Relaxed surfaces of Cr3Ir7 (C2/m)

Miller indices refer to the conventional cell with roughly a = 13.8 Å, b = 3.8 Å, c = 5.4 Å, beta = 102.0°. A slab's termination, or an adsorbate's site, needn't be the most stable one. Unless it was free, the lattice is the bulk crystal's, which may come from another functional.

A (11-2) slab (24 Cr and 56 Ir atoms), relaxed in RPBE:
80
Lattice="9.3981 0 0 4.6329 13.562 0 0 0 21.0141" pbc="T T F"
Ir 3.91 1.305 7.241
Cr 1.567 2.637 7.24
Ir 3.915 4.035 7.245
Cr 8.56 4.091 7.222
Ir 6.216 5.388 7.234
Ir 10.93 5.427 7.24
Cr 3.877 6.762 7.222
Ir 8.611 6.76 7.249
Ir 10.926 8.086 7.241
Cr 8.583 9.418 7.24
Ir 10.93 10.816 7.245
Cr 6.178 10.872 7.222
Ir 8.547 12.208 7.24
Ir 13.232 12.169 7.234
Ir 6.228 13.541 7.249
Cr 10.893 13.543 7.222
Ir 8.604 1.396 7.263
Ir 6.282 2.741 7.281
Ir 6.221 8.177 7.263
Ir 3.9 9.522 7.281
Cr 5.451 4.083 9.306
Cr 10.136 6.732 9.33
Cr 12.467 10.864 9.306
Cr 7.753 13.513 9.33
Ir 0.767 1.322 9.418
Ir 5.47 1.365 9.439
Cr 7.818 2.635 9.407
Ir 10.137 4.026 9.4
Ir 3.103 5.388 9.408
Ir 7.789 5.371 9.421
Ir 5.446 6.755 9.431
Ir 3.087 8.146 9.439
Ir 7.783 8.103 9.418
Cr 5.435 9.416 9.407
Ir 7.755 10.807 9.4
Ir 5.406 12.152 9.421
Ir 10.118 12.169 9.408
Ir 12.462 13.536 9.431
Ir 3.15 2.719 9.479
Ir 10.165 9.5 9.479
Ir 6.976 3.985 11.535
Ir 4.593 10.766 11.535
Ir 2.336 1.334 11.593
Ir 7.022 1.317 11.606
Ir 9.386 2.678 11.614
Cr 2.308 4.07 11.608
Ir 4.656 5.339 11.575
Ir 9.358 5.382 11.596
Ir 11.695 6.731 11.583
Ir 4.64 8.098 11.606
Ir 9.352 8.115 11.593
Ir 7.004 9.459 11.614
Cr 9.323 10.851 11.608
Ir 11.671 12.12 11.575
Ir 6.976 12.163 11.596
Ir 9.312 13.512 11.583
Cr 4.674 2.622 11.708
Cr 7.005 6.754 11.685
Cr 11.69 9.402 11.708
Cr 4.623 13.535 11.685
Ir 3.843 3.964 13.733
Ir 10.859 10.745 13.733
Ir 3.909 1.316 13.78
Ir 8.594 1.278 13.774
Cr 1.565 2.613 13.792
Ir 6.211 2.67 13.769
Cr 8.558 4.067 13.774
Ir 10.92 5.309 13.751
Ir 6.215 5.4 13.773
Cr 3.866 6.723 13.792
Ir 8.53 6.725 13.765
Ir 6.211 8.059 13.774
Ir 10.925 8.097 13.78
Cr 8.581 9.394 13.792
Ir 3.828 9.451 13.769
Cr 6.176 10.848 13.774
Ir 8.537 12.09 13.751
Ir 13.231 12.181 13.773
Ir 6.147 13.506 13.765
Cr 10.881 13.504 13.792

A (11-2) slab with H added as an adsorbate (24 Cr, 1 H and 56 Ir atoms), relaxed in RPBE with the first 40 atoms held:
81
Lattice="9.3981 0 0 4.6329 13.562 0 0 0 21.0141" pbc="T T F"
Ir 3.91 1.305 5.991
Ir 8.604 1.396 6.013
Cr 1.567 2.637 5.99
Ir 6.282 2.741 6.031
Ir 3.915 4.035 5.995
Cr 8.56 4.091 5.972
Ir 6.216 5.388 5.984
Ir 10.93 5.427 5.99
Cr 3.877 6.762 5.972
Ir 8.611 6.76 5.999
Ir 10.926 8.086 5.991
Ir 6.221 8.177 6.013
Cr 8.583 9.418 5.99
Ir 3.9 9.522 6.031
Ir 10.93 10.816 5.995
Cr 6.178 10.872 5.972
Ir 8.547 12.208 5.99
Ir 13.232 12.169 5.984
Ir 6.228 13.541 5.999
Cr 10.893 13.543 5.972
Cr 5.451 4.083 8.056
Cr 10.136 6.732 8.08
Cr 12.467 10.864 8.056
Cr 7.753 13.513 8.08
Ir 0.767 1.322 8.168
Ir 5.47 1.365 8.189
Cr 7.818 2.635 8.157
Ir 3.15 2.719 8.229
Ir 10.137 4.026 8.15
Ir 3.103 5.388 8.158
Ir 7.789 5.371 8.171
Ir 5.446 6.755 8.181
Ir 3.087 8.146 8.189
Ir 7.783 8.103 8.168
Cr 5.435 9.416 8.157
Ir 10.165 9.5 8.229
Ir 7.755 10.807 8.15
Ir 5.406 12.152 8.171
Ir 10.118 12.169 8.158
Ir 12.462 13.536 8.181
Ir 2.332 1.334 10.347
Ir 6.987 3.99 10.303
Ir 4.654 5.339 10.326
Ir 9.362 5.383 10.344
Ir 2.296 6.722 10.337
Ir 9.351 8.113 10.341
Ir 4.592 10.766 10.287
Ir 11.668 12.119 10.328
Ir 6.975 12.162 10.347
Ir 9.311 13.511 10.333
Ir 7.023 1.314 10.356
Ir 9.389 2.678 10.367
Cr 2.307 4.069 10.365
Cr 7.007 6.754 10.436
Ir 4.635 8.096 10.358
Ir 7.003 9.458 10.365
Cr 9.32 10.85 10.359
Cr 14.019 13.534 10.438
Cr 4.671 2.617 10.459
Cr 11.69 9.392 10.461
Ir 3.911 1.309 12.529
Ir 8.585 1.263 12.52
Cr 1.577 2.605 12.549
Ir 6.211 2.661 12.517
Ir 3.855 3.955 12.477
Cr 8.53 4.061 12.522
Ir 10.917 5.317 12.536
Ir 6.214 5.4 12.523
Cr 3.864 6.714 12.533
Ir 8.516 6.737 12.511
Ir 6.202 8.055 12.521
Ir 10.918 8.099 12.523
Ir 3.823 9.449 12.517
Cr 8.579 9.394 12.541
Ir 10.853 10.741 12.482
Cr 6.175 10.846 12.52
Ir 8.535 12.089 12.501
Ir 13.229 12.173 12.524
Ir 6.14 13.508 12.513
Cr 10.879 13.501 12.54
H 10.224 4.128 13.604

A (11-2) slab with H added as an adsorbate (24 Cr, 1 H and 56 Ir atoms), relaxed in RPBE with the first 40 atoms held:
81
Lattice="9.3981 0 0 4.6329 13.562 0 0 0 21.0141" pbc="T T F"
Ir 3.91 1.305 5.991
Ir 8.604 1.396 6.013
Cr 1.567 2.637 5.99
Ir 6.282 2.741 6.031
Ir 3.915 4.035 5.995
Cr 8.56 4.091 5.972
Ir 6.216 5.388 5.984
Ir 10.93 5.427 5.99
Cr 3.877 6.762 5.972
Ir 8.611 6.76 5.999
Ir 10.926 8.086 5.991
Ir 6.221 8.177 6.013
Cr 8.583 9.418 5.99
Ir 3.9 9.522 6.031
Ir 10.93 10.816 5.995
Cr 6.178 10.872 5.972
Ir 8.547 12.208 5.99
Ir 13.232 12.169 5.984
Ir 6.228 13.541 5.999
Cr 10.893 13.543 5.972
Cr 5.451 4.083 8.056
Cr 10.136 6.732 8.08
Cr 12.467 10.864 8.056
Cr 7.753 13.513 8.08
Ir 0.767 1.322 8.168
Ir 5.47 1.365 8.189
Cr 7.818 2.635 8.157
Ir 3.15 2.719 8.229
Ir 10.137 4.026 8.15
Ir 3.103 5.388 8.158
Ir 7.789 5.371 8.171
Ir 5.446 6.755 8.181
Ir 3.087 8.146 8.189
Ir 7.783 8.103 8.168
Cr 5.435 9.416 8.157
Ir 10.165 9.5 8.229
Ir 7.755 10.807 8.15
Ir 5.406 12.152 8.171
Ir 10.118 12.169 8.158
Ir 12.462 13.536 8.181
Ir 2.335 1.333 10.341
Ir 6.976 3.985 10.287
Ir 4.656 5.342 10.327
Ir 9.357 5.38 10.348
Ir 11.693 6.729 10.332
Ir 9.351 8.114 10.342
Ir 4.592 10.766 10.285
Ir 11.668 12.121 10.324
Ir 6.974 12.161 10.348
Ir 9.312 13.511 10.333
Ir 7.027 1.314 10.363
Ir 9.381 2.671 10.36
Cr 2.312 4.066 10.364
Cr 7.007 6.754 10.437
Ir 4.64 8.096 10.358
Ir 7.005 9.458 10.364
Cr 9.322 10.849 10.359
Cr 4.63 13.527 10.421
Cr 4.679 2.616 10.463
Cr 11.688 9.397 10.46
Ir 3.902 1.316 12.527
Ir 6.191 2.676 12.513
Ir 3.835 3.967 12.481
Cr 8.567 4.081 12.537
Ir 10.926 5.326 12.499
Ir 6.217 5.402 12.523
Cr 3.873 6.724 12.539
Ir 8.528 6.725 12.512
Ir 6.21 8.059 12.524
Ir 10.924 8.103 12.528
Cr 8.582 9.397 12.544
Ir 3.827 9.455 12.517
Ir 10.859 10.748 12.48
Cr 6.169 10.848 12.518
Ir 8.538 12.09 12.498
Ir 13.223 12.192 12.509
Ir 6.152 13.496 12.509
Cr 10.878 13.51 12.533
Ir 8.583 1.278 12.581
Cr 1.574 2.625 12.558
H 9.249 2.513 13.599

A (11-2) slab with H added as an adsorbate (24 Cr, 1 H and 56 Ir atoms), relaxed in RPBE with the first 40 atoms held:
81
Lattice="9.3981 0 0 4.6329 13.562 0 0 0 21.0141" pbc="T T F"
Ir 3.91 1.305 5.991
Ir 8.604 1.396 6.013
Cr 1.567 2.637 5.99
Ir 6.282 2.741 6.031
Ir 3.915 4.035 5.995
Cr 8.56 4.091 5.972
Ir 6.216 5.388 5.984
Ir 10.93 5.427 5.99
Cr 3.877 6.762 5.972
Ir 8.611 6.76 5.999
Ir 10.926 8.086 5.991
Ir 6.221 8.177 6.013
Cr 8.583 9.418 5.99
Ir 3.9 9.522 6.031
Ir 10.93 10.816 5.995
Cr 6.178 10.872 5.972
Ir 8.547 12.208 5.99
Ir 13.232 12.169 5.984
Ir 6.228 13.541 5.999
Cr 10.893 13.543 5.972
Cr 5.451 4.083 8.056
Cr 10.136 6.732 8.08
Cr 12.467 10.864 8.056
Cr 7.753 13.513 8.08
Ir 0.767 1.322 8.168
Ir 5.47 1.365 8.189
Cr 7.818 2.635 8.157
Ir 3.15 2.719 8.229
Ir 10.137 4.026 8.15
Ir 3.103 5.388 8.158
Ir 7.789 5.371 8.171
Ir 5.446 6.755 8.181
Ir 3.087 8.146 8.189
Ir 7.783 8.103 8.168
Cr 5.435 9.416 8.157
Ir 10.165 9.5 8.229
Ir 7.755 10.807 8.15
Ir 5.406 12.152 8.171
Ir 10.118 12.169 8.158
Ir 12.462 13.536 8.181
Ir 2.341 1.337 10.346
Ir 6.977 3.986 10.293
Ir 4.654 5.338 10.327
Ir 9.356 5.38 10.345
Ir 11.692 6.731 10.331
Ir 9.35 8.113 10.342
Ir 4.591 10.765 10.284
Ir 11.667 12.128 10.337
Ir 6.977 12.16 10.345
Ir 9.31 13.512 10.334
Ir 7.023 1.317 10.361
Ir 9.387 2.677 10.364
Cr 2.308 4.067 10.359
Cr 7.004 6.753 10.437
Ir 4.639 8.096 10.358
Ir 7.003 9.457 10.364
Cr 9.323 10.85 10.359
Cr 4.628 13.536 10.436
Cr 4.671 2.616 10.478
Cr 11.687 9.396 10.461
Ir 8.611 1.272 12.521
Cr 1.56 2.616 12.541
Ir 6.226 2.687 12.547
Ir 3.834 3.976 12.482
Cr 8.556 4.063 12.513
Ir 10.914 5.31 12.498
Ir 6.212 5.403 12.521
Cr 3.866 6.724 12.54
Ir 8.525 6.722 12.512
Ir 6.207 8.057 12.524
Ir 10.924 8.092 12.528
Ir 3.828 9.449 12.518
Cr 8.581 9.389 12.545
Ir 10.857 10.74 12.482
Cr 6.176 10.843 12.516
Ir 8.532 12.07 12.501
Ir 13.236 12.176 12.523
Ir 6.151 13.498 12.513
Cr 10.904 13.472 12.534
Ir 3.876 1.31 12.561
H 5.389 1.448 13.615
